Relaxed structures: Fd-3m ZnGa2O4(110) on Fd-3m MgAl2O4(110)

1 cell of ZnGa2O4(110) on 1 of MgAl2O4(110), with [1-10] along [1-10]; the film is strained by −3.1% and −3.1% in the plane and +2.7% along its normal. The learned potential PET-MAD placed the film on the substrate, for up to three pairs of terminations. DFT then relaxed up to 6 Å on each side of the interface, with the rest of the substrate held and the rest of the film rigid, and the same atoms of each slab alone.

The interface (28 Al, 28 Ga, 14 Mg, 112 O and 14 Zn atoms), relaxed in r2SCAN+rVV10:
196
Lattice="5.7005 0 0 0 8.0617 0 0 0 56" pbc="T T F"
O 3.697 4.549 7.344
O 2.929 1.198 7.549
Al 3.006 3.001 7.677
Mg 2.95 5.984 8.542
O 1.476 2.97 8.606
Mg 5.477 4.125 8.595
Al 1.571 0.89 8.823
O 1.402 7.169 8.752
O 4.378 7.204 8.859
Al 4.166 0.88 8.964
O 4.21 2.736 9.008
O 0.067 0.906 9.883
Al 0.059 6.991 10.036
O 2.78 1.151 10.166
Al 2.868 3.035 10.31
O 2.862 4.902 10.291
O 0.004 5.119 10.264
Mg 0.008 1.99 11.547
O 1.563 3.14 11.605
Al 1.419 5.048 11.571
Al 4.286 5.063 11.585
O 1.259 6.923 11.576
O 4.456 6.942 11.596
O 4.139 3.13 11.657
Mg 2.849 7.974 11.651
O 2.85 4.93 12.859
O 0 5.147 12.859
Al 2.85 3.023 13.012
Al 0 7.054 13.012
O 0 0.899 13.165
O 2.85 1.116 13.165
Al 1.425 1.008 14.437
Al 4.275 1.008 14.437
O 1.578 2.915 14.437
O 4.122 2.915 14.437
Mg 0 4.031 14.437
Mg 2.85 6.046 14.437
O 1.272 7.162 14.437
O 4.429 7.162 14.437
O 0 0.899 15.709
O 2.85 1.116 15.709
Al 2.85 3.023 15.862
Al 0 7.054 15.862
O 2.85 4.93 16.016
O 0 5.147 16.016
Mg 2.85 0 17.287
Mg 0 2.015 17.287
O 1.578 3.131 17.287
O 4.122 3.131 17.287
Al 1.425 5.039 17.287
Al 4.275 5.039 17.287
O 1.272 6.946 17.287
O 4.429 6.946 17.287
O 2.85 4.93 18.559
O 0 5.147 18.559
Al 2.85 3.023 18.713
Al 0 7.054 18.713
O 0 0.899 18.866
O 2.85 1.116 18.866
Al 1.425 1.008 20.138
Al 4.275 1.008 20.138
O 1.578 2.915 20.138
O 4.122 2.915 20.138
Mg 0 4.031 20.138
Mg 2.85 6.046 20.138
O 1.272 7.162 20.138
O 4.429 7.162 20.138
O 0 0.899 21.41
O 2.85 1.116 21.41
Al 2.85 3.023 21.563
Al 0 7.054 21.563
O 2.85 4.93 21.716
O 0 5.147 21.716
Mg 2.85 0 22.995
Mg 0 2.019 22.986
O 1.579 3.135 22.991
O 4.122 3.135 22.991
Al 1.425 5.04 22.991
Al 4.275 5.04 22.991
O 1.271 6.946 22.983
O 4.43 6.946 22.983
O 2.85 4.934 24.266
O 0 5.146 24.269
Al 2.85 3.031 24.421
Al 0 7.058 24.408
O 0 0.908 24.566
O 2.85 1.13 24.565
Al 1.428 1.016 25.832
Al 4.272 1.016 25.832
Mg 0 4.007 25.848
O 1.296 7.18 25.802
O 4.404 7.18 25.802
O 1.586 2.909 25.851
O 4.114 2.909 25.851
Mg 2.85 6.037 25.861
O 0 0.96 27.106
O 2.85 1.094 27.119
Al 2.85 2.981 27.291
Ga 5.7 7.076 27.3
O 2.85 4.878 27.418
O 5.7 5.117 27.433
O 1.583 3.046 28.731
O 4.116 3.046 28.731
Zn 2.85 0.066 28.771
Zn 5.7 1.944 28.788
Ga 1.427 5.007 28.768
Ga 4.272 5.007 28.768
O 1.301 6.972 28.783
O 4.399 6.972 28.783
O 2.85 4.933 30.123
O 5.7 5.077 30.121
Ga 2.849 2.994 30.269
Ga 5.7 7.023 30.284
O 5.7 0.908 30.434
O 2.849 1.059 30.438
Ga 1.424 0.983 31.787
Ga 4.275 0.983 31.787
O 1.558 2.933 31.779
O 4.141 2.933 31.779
Zn 5.7 4.064 31.787
Zn 2.849 5.957 31.782
O 1.291 7.091 31.785
O 4.408 7.091 31.784
O 5.699 0.904 33.141
O 2.849 1.06 33.14
Ga 2.849 2.998 33.29
Ga 5.7 7.028 33.288
O 2.849 4.937 33.438
O 5.699 5.089 33.439
Zn 2.849 0.033 34.799
Zn 5.7 1.93 34.801
O 1.557 3.064 34.8
O 4.143 3.065 34.8
Ga 1.423 5.013 34.801
Ga 4.275 5.014 34.801
O 1.292 6.96 34.8
O 4.406 6.961 34.8
O 2.849 4.935 36.163
O 5.7 5.09 36.162
Ga 2.849 2.997 36.31
Ga 5.7 7.029 36.313
O 5.7 0.906 36.461
O 2.849 1.058 36.461
Ga 1.425 0.983 37.823
Ga 4.274 0.982 37.823
O 1.556 2.931 37.823
O 4.142 2.929 37.823
Zn 5.699 4.064 37.822
Zn 2.849 5.961 37.823
O 1.292 7.096 37.822
O 4.407 7.095 37.822
O 5.699 0.904 39.185
O 2.849 1.06 39.184
Ga 2.849 2.998 39.335
Ga 5.7 7.028 39.333
O 2.849 4.937 39.483
O 5.699 5.089 39.484
Zn 2.849 0.033 40.844
Zn 5.7 1.93 40.846
O 1.557 3.064 40.845
O 4.143 3.065 40.845
Ga 1.423 5.013 40.846
Ga 4.275 5.014 40.846
O 1.292 6.96 40.845
O 4.406 6.961 40.845
O 2.849 4.935 42.208
O 5.7 5.09 42.207
Ga 2.849 2.997 42.355
Ga 5.7 7.029 42.357
O 5.7 0.906 42.506
O 2.849 1.058 42.506
Zn 5.699 3.995 43.814
O 1.314 7.093 43.846
O 4.385 7.094 43.846
Ga 1.408 1.008 43.862
Ga 4.29 1.008 43.862
O 1.579 2.934 43.871
O 4.119 2.934 43.871
Zn 2.849 5.915 43.88
O 5.7 0.876 45.25
O 2.849 1.06 45.193
Ga 5.699 7.029 45.297
O 0 5.116 45.416
Ga 2.85 2.956 45.499
O 2.85 4.949 45.616
Zn 2.849 7.938 46.605
O 1.496 3.07 46.843
O 4.204 3.069 46.845
Ga 1.316 4.883 46.802
Ga 4.384 4.883 46.805
O 1.352 6.862 46.839
O 4.349 6.864 46.842
Zn 0 1.901 47.215
O 0.001 5.201 48.236
Ga 0.002 7.078 48.203
O 0.002 0.687 48.678

The strained slab of Fd-3m ZnGa2O4(110) alone (28 Ga, 56 O and 14 Zn atoms), relaxed in r2SCAN+rVV10:
98
Lattice="5.7005 0 0 0 8.0617 0 0 0 35.84" pbc="T T F"
O 0.005 0.688 7.074
O 0 5.201 7.505
Ga 0.001 7.078 7.54
Zn 0 1.887 8.548
O 1.494 3.065 8.906
O 4.207 3.065 8.906
Ga 1.316 4.88 8.935
Ga 4.384 4.88 8.934
O 1.349 6.869 8.903
O 4.351 6.87 8.9
Zn 2.85 7.942 9.127
O 2.85 4.95 10.121
Ga 2.85 2.955 10.243
O 5.7 5.115 10.32
Ga 5.7 7.029 10.442
O 5.699 0.882 10.491
O 2.849 1.057 10.547
Ga 1.409 1.011 11.879
Ga 4.289 1.01 11.879
O 1.578 2.936 11.87
O 4.12 2.936 11.87
Zn 5.699 4.003 11.922
Zn 2.849 5.921 11.858
O 1.312 7.097 11.894
O 4.387 7.096 11.893
O 5.699 0.907 13.235
O 2.849 1.062 13.234
Ga 2.849 3 13.384
Ga 5.699 7.03 13.382
O 2.849 4.939 13.533
O 5.699 5.091 13.533
Zn 2.848 0.036 14.893
Zn 5.699 1.933 14.895
O 1.556 3.067 14.894
O 4.142 3.068 14.894
Ga 1.423 5.015 14.895
Ga 4.274 5.016 14.895
O 1.291 6.963 14.895
O 4.406 6.964 14.895
O 2.849 4.938 16.257
O 5.699 5.093 16.256
Ga 2.849 2.999 16.404
Ga 5.699 7.031 16.407
O 5.699 0.908 16.555
O 2.849 1.06 16.555
Ga 1.424 0.985 17.917
Ga 4.273 0.984 17.917
O 1.556 2.933 17.917
O 4.141 2.932 17.917
Zn 5.698 4.066 17.916
Zn 2.849 5.964 17.917
O 1.292 7.099 17.916
O 4.407 7.098 17.916
O 5.699 0.907 19.279
O 2.849 1.062 19.279
Ga 2.849 3 19.429
Ga 5.699 7.03 19.427
O 2.849 4.939 19.577
O 5.699 5.091 19.578
Zn 2.848 0.036 20.938
Zn 5.699 1.933 20.94
O 1.556 3.067 20.939
O 4.142 3.068 20.939
Ga 1.423 5.015 20.94
Ga 4.274 5.016 20.94
O 1.291 6.963 20.939
O 4.406 6.964 20.939
O 2.849 4.938 22.302
O 5.699 5.093 22.301
Ga 2.849 2.999 22.449
Ga 5.699 7.031 22.451
O 5.699 0.908 22.6
O 2.849 1.06 22.6
Zn 5.698 3.997 23.908
O 1.313 7.096 23.941
O 4.384 7.096 23.94
Ga 1.408 1.011 23.956
Ga 4.29 1.01 23.956
O 1.578 2.937 23.966
O 4.119 2.936 23.965
Zn 2.849 5.917 23.974
O 5.699 0.879 25.344
O 2.849 1.063 25.287
Ga 5.699 7.031 25.392
O 5.7 5.118 25.509
Ga 2.85 2.958 25.593
O 2.85 4.952 25.71
Zn 2.849 7.941 26.699
O 1.495 3.073 26.937
O 4.204 3.071 26.939
Ga 1.316 4.886 26.896
Ga 4.384 4.886 26.899
O 1.351 6.865 26.933
O 4.348 6.866 26.936
Zn 0 1.903 27.309
O 0.001 5.203 28.33
Ga 0.002 7.081 28.297
O 0.002 0.69 28.772
